Relaxed structures: R-3m CuRhO2(01-12) on F-43m AlAs(110)

4 cells of CuRhO2(01-12) on 3 of AlAs(110), with [01-1-1] along [001]; the film is strained by −2.2% and −4.9% in the plane and +4.8% along its normal. The learned potential PET-MAD placed the film on the substrate, for up to three pairs of terminations. DFT then relaxed up to 6 Å on each side of the interface, with the rest of the substrate held and the rest of the film rigid, and the same atoms of each slab alone.

The interface (27 Al, 27 As, 36 Cu, 72 O and 36 Rh atoms), relaxed in r2SCAN+rVV10:
198
Lattice="0 5.6672 0 -12.0219 0 0 0 0 53.76" pbc="T T F"
As -10.022 4.08 6.809
As -6.015 4.08 6.809
As -2.008 4.08 6.809
Al -8.018 5.238 7.488
Al -4.011 5.238 7.488
Al -0.003 5.238 7.488
Al -10.018 2.849 8.931
Al -6.01 2.849 8.931
Al -2.003 2.849 8.931
As -8.015 1.425 9.044
As -4.008 1.425 9.044
As -0.001 1.425 9.044
As -10.017 4.222 11.008
As -6.01 4.222 11.008
As -2.003 4.222 11.008
Al -12.02 5.653 11.047
Al -8.013 5.653 11.047
Al -4.006 5.653 11.047
As -8.015 1.417 13.03
As -4.007 1.417 13.03
As 0 1.417 13.03
Al -10.018 2.834 13.03
Al -6.011 2.834 13.03
Al -2.004 2.834 13.03
Al -8.015 0 15.034
Al -4.007 0 15.034
Al 0 0 15.034
As -10.018 4.25 15.034
As -6.011 4.25 15.034
As -2.004 4.25 15.034
As -8.015 1.417 17.037
As -4.007 1.417 17.037
As 0 1.417 17.037
Al -10.018 2.834 17.037
Al -6.011 2.834 17.037
Al -2.004 2.834 17.037
As -6.014 4.275 18.999
Al -8.036 5.645 19.009
Al -3.993 5.645 19.009
Al -0.003 0.015 19.077
As -10.041 4.24 19.054
As -1.987 4.24 19.054
As -8.009 1.43 20.957
As -4.025 1.43 20.958
Al -6.017 2.845 20.967
As -0.006 1.399 21.135
Al -10.01 2.84 21.08
Al -2.023 2.84 21.08
Al -7.906 0.128 22.993
Al -4.136 0.128 22.993
As -6.021 4.172 23.015
As -9.837 4.214 23.117
As -2.204 4.213 23.117
Al -0.013 0.395 23.407
O -7.639 1.322 24.337
O -4.407 1.322 24.336
O -10.739 1.371 24.381
O -1.31 1.37 24.381
Rh -6.024 2.612 24.921
Rh -9.14 2.666 24.962
Rh -2.909 2.666 24.962
Rh -0.014 2.731 25.125
Cu -10.501 5.541 25.5
Cu -7.554 5.496 25.55
Cu -4.494 5.496 25.549
Cu -1.549 5.542 25.501
O -7.549 3.648 25.781
O -4.499 3.648 25.782
O -10.501 3.761 25.937
O -1.548 3.762 25.938
O -9.028 1.81 27.041
O -6.025 1.798 26.99
O -3.022 1.811 27.041
O -0.014 1.88 26.999
Cu -6.025 0.158 27.733
Cu -0.014 0.188 27.685
Rh -7.523 2.969 27.712
Rh -4.527 2.969 27.712
Cu -9.015 0.169 27.776
Cu -3.035 0.17 27.776
Rh -10.52 2.996 27.764
Rh -1.531 2.996 27.764
O -9.015 4.146 28.433
O -6.025 4.146 28.414
O -3.036 4.146 28.433
O -0.014 4.182 28.43
O -10.534 2.42 29.726
O -7.528 2.42 29.726
O -4.523 2.42 29.726
O -1.517 2.42 29.726
Cu -10.534 0.763 30.388
Cu -7.528 0.763 30.388
Cu -4.523 0.763 30.388
Cu -1.517 0.763 30.388
Rh -9.031 3.597 30.387
Rh -6.025 3.597 30.387
Rh -3.02 3.597 30.387
Rh -0.014 3.597 30.387
O -10.534 4.774 31.049
O -7.528 4.774 31.049
O -4.523 4.774 31.049
O -1.517 4.774 31.049
O -9.031 3.172 32.388
O -6.026 3.172 32.388
O -3.02 3.172 32.388
O -0.015 3.172 32.388
Cu -9.031 1.516 33.05
Cu -6.026 1.516 33.05
Cu -3.02 1.516 33.05
Cu -0.015 1.516 33.05
Rh -10.534 4.35 33.049
Rh -7.528 4.35 33.049
Rh -4.523 4.35 33.049
Rh -1.517 4.35 33.049
O -9.031 5.526 33.711
O -6.025 5.526 33.711
O -3.02 5.526 33.711
O -0.015 5.526 33.711
O -10.534 3.924 35.05
O -7.528 3.924 35.05
O -4.523 3.924 35.05
O -1.517 3.924 35.05
Cu -10.534 2.268 35.711
Cu -7.528 2.268 35.711
Cu -4.523 2.268 35.711
Cu -1.517 2.268 35.711
Rh -9.031 5.102 35.711
Rh -6.025 5.102 35.711
Rh -3.02 5.102 35.711
Rh -0.014 5.102 35.711
O -10.534 0.611 36.373
O -7.528 0.611 36.373
O -4.523 0.611 36.373
O -1.517 0.611 36.373
O -9.031 4.677 37.711
O -6.026 4.677 37.711
O -3.02 4.677 37.711
O -0.015 4.677 37.711
Rh -10.534 0.188 38.372
Rh -7.528 0.188 38.372
Rh -4.523 0.188 38.372
Rh -1.517 0.188 38.372
Cu -9.031 3.021 38.373
Cu -6.026 3.021 38.373
Cu -3.02 3.021 38.373
Cu -0.015 3.021 38.373
O -9.031 1.364 39.035
O -6.025 1.364 39.035
O -3.02 1.364 39.035
O -0.015 1.364 39.035
O -10.534 5.429 40.373
O -7.528 5.429 40.373
O -4.523 5.429 40.373
O -1.517 5.429 40.373
Rh -9.031 0.94 41.034
Rh -6.025 0.94 41.034
Rh -3.02 0.94 41.034
Rh -0.014 0.94 41.034
Cu -10.534 3.773 41.035
Cu -7.528 3.773 41.035
Cu -4.523 3.773 41.035
Cu -1.517 3.773 41.035
O -10.534 2.116 41.696
O -7.528 2.116 41.696
O -4.523 2.116 41.696
O -1.517 2.116 41.696
O -9.032 0.432 43.021
O -6.026 0.432 43.021
O -3.021 0.432 43.021
O -0.015 0.432 43.021
Rh -10.535 1.601 43.69
Rh -7.529 1.601 43.69
Rh -4.524 1.601 43.69
Rh -1.518 1.601 43.69
Cu -9.029 4.463 43.794
Cu -6.023 4.463 43.794
Cu -3.018 4.463 43.794
Cu -0.012 4.463 43.794
O -9.031 2.757 44.385
O -6.026 2.757 44.385
O -3.02 2.757 44.385
O -0.015 2.757 44.385
O -10.538 1.059 45.646
O -7.532 1.059 45.646
O -4.527 1.059 45.646
O -1.522 1.059 45.646
Cu -10.539 5.002 46.161
Cu -7.533 5.002 46.161
Cu -4.528 5.002 46.161
Cu -1.522 5.002 46.161
Rh -9.035 2.287 46.336
Rh -6.029 2.287 46.336
Rh -3.024 2.287 46.336
Rh -0.018 2.287 46.336
O -10.537 3.404 46.968
O -7.532 3.404 46.968
O -4.526 3.404 46.968
O -1.521 3.404 46.968

The strained slab of R-3m CuRhO2(01-12) alone (36 Cu, 72 O and 36 Rh atoms), relaxed in r2SCAN+rVV10:
144
Lattice="0 5.6672 0 -12.0219 0 0 0 0 35.84" pbc="T T F"
O -10.542 1.177 6.705
O -7.537 1.177 6.705
O -4.531 1.177 6.705
O -1.526 1.177 6.705
Rh -9.04 2.3 7.306
Rh -6.034 2.3 7.306
Rh -3.029 2.3 7.306
Rh -0.023 2.3 7.306
Cu -10.543 5.232 7.47
Cu -7.537 5.232 7.47
Cu -4.532 5.232 7.47
Cu -1.526 5.232 7.47
O -10.542 3.519 7.996
O -7.537 3.519 7.996
O -4.531 3.519 7.996
O -1.526 3.519 7.996
O -9.039 1.81 9.251
O -6.034 1.81 9.251
O -3.028 1.81 9.251
O -0.023 1.81 9.251
Cu -9.039 0.096 9.823
Cu -6.033 0.096 9.823
Cu -3.028 0.096 9.823
Cu -0.022 0.096 9.823
Rh -10.542 2.966 9.942
Rh -7.536 2.966 9.942
Rh -4.531 2.966 9.942
Rh -1.525 2.966 9.942
O -9.039 4.135 10.614
O -6.033 4.135 10.614
O -3.028 4.135 10.614
O -0.022 4.135 10.614
O -10.541 2.446 11.935
O -7.536 2.446 11.935
O -4.53 2.446 11.935
O -1.525 2.446 11.935
Cu -10.541 0.79 12.597
Cu -7.536 0.79 12.597
Cu -4.53 0.79 12.597
Cu -1.525 0.79 12.597
Rh -9.038 3.624 12.596
Rh -6.033 3.624 12.596
Rh -3.027 3.624 12.596
Rh -0.022 3.624 12.596
O -10.541 4.8 13.258
O -7.536 4.8 13.258
O -4.53 4.8 13.258
O -1.525 4.8 13.258
O -9.039 3.198 14.597
O -6.033 3.198 14.597
O -3.027 3.198 14.597
O -0.022 3.198 14.597
Cu -9.039 1.542 15.259
Cu -6.033 1.542 15.259
Cu -3.028 1.542 15.259
Cu -0.022 1.542 15.259
Rh -10.541 4.376 15.258
Rh -7.536 4.376 15.258
Rh -4.53 4.376 15.258
Rh -1.525 4.376 15.258
O -9.038 5.553 15.92
O -6.033 5.553 15.92
O -3.027 5.553 15.92
O -0.022 5.553 15.92
O -10.541 3.951 17.259
O -7.536 3.951 17.259
O -4.53 3.951 17.259
O -1.525 3.951 17.259
Cu -10.541 2.295 17.921
Cu -7.536 2.295 17.921
Cu -4.53 2.295 17.921
Cu -1.525 2.295 17.921
Rh -9.038 5.129 17.92
Rh -6.033 5.129 17.92
Rh -3.027 5.129 17.92
Rh -0.022 5.129 17.92
O -10.541 0.638 18.582
O -7.536 0.638 18.582
O -4.53 0.638 18.582
O -1.525 0.638 18.582
O -9.039 4.703 19.921
O -6.033 4.703 19.921
O -3.027 4.703 19.921
O -0.022 4.703 19.921
Rh -10.541 0.214 20.582
Rh -7.536 0.214 20.582
Rh -4.53 0.214 20.582
Rh -1.525 0.214 20.582
Cu -9.039 3.047 20.583
Cu -6.033 3.047 20.583
Cu -3.028 3.047 20.583
Cu -0.022 3.047 20.583
O -9.038 1.39 21.244
O -6.033 1.39 21.244
O -3.027 1.39 21.244
O -0.022 1.39 21.244
O -10.541 5.456 22.582
O -7.536 5.456 22.582
O -4.53 5.456 22.582
O -1.525 5.456 22.582
Rh -9.038 0.966 23.244
Rh -6.033 0.966 23.244
Rh -3.027 0.966 23.244
Rh -0.022 0.966 23.244
Cu -10.541 3.799 23.244
Cu -7.536 3.799 23.244
Cu -4.53 3.799 23.244
Cu -1.525 3.799 23.244
O -10.541 2.143 23.906
O -7.536 2.143 23.906
O -4.53 2.143 23.906
O -1.525 2.143 23.906
O -9.039 0.458 25.23
O -6.034 0.458 25.23
O -3.028 0.458 25.23
O -0.023 0.458 25.23
Rh -10.542 1.627 25.9
Rh -7.537 1.627 25.9
Rh -4.531 1.627 25.9
Rh -1.526 1.627 25.9
Cu -9.036 4.49 26.003
Cu -6.031 4.49 26.003
Cu -3.025 4.49 26.003
Cu -0.02 4.49 26.003
O -9.039 2.784 26.594
O -6.033 2.784 26.594
O -3.028 2.784 26.594
O -0.022 2.784 26.594
O -10.545 1.085 27.856
O -7.54 1.085 27.856
O -4.535 1.085 27.856
O -1.529 1.085 27.856
Cu -10.546 5.028 28.37
Cu -7.541 5.028 28.37
Cu -4.535 5.028 28.37
Cu -1.53 5.028 28.37
Rh -9.042 2.313 28.546
Rh -6.037 2.313 28.546
Rh -3.031 2.313 28.546
Rh -0.026 2.313 28.546
O -10.544 3.431 29.177
O -7.539 3.431 29.177
O -4.534 3.431 29.177
O -1.528 3.431 29.177
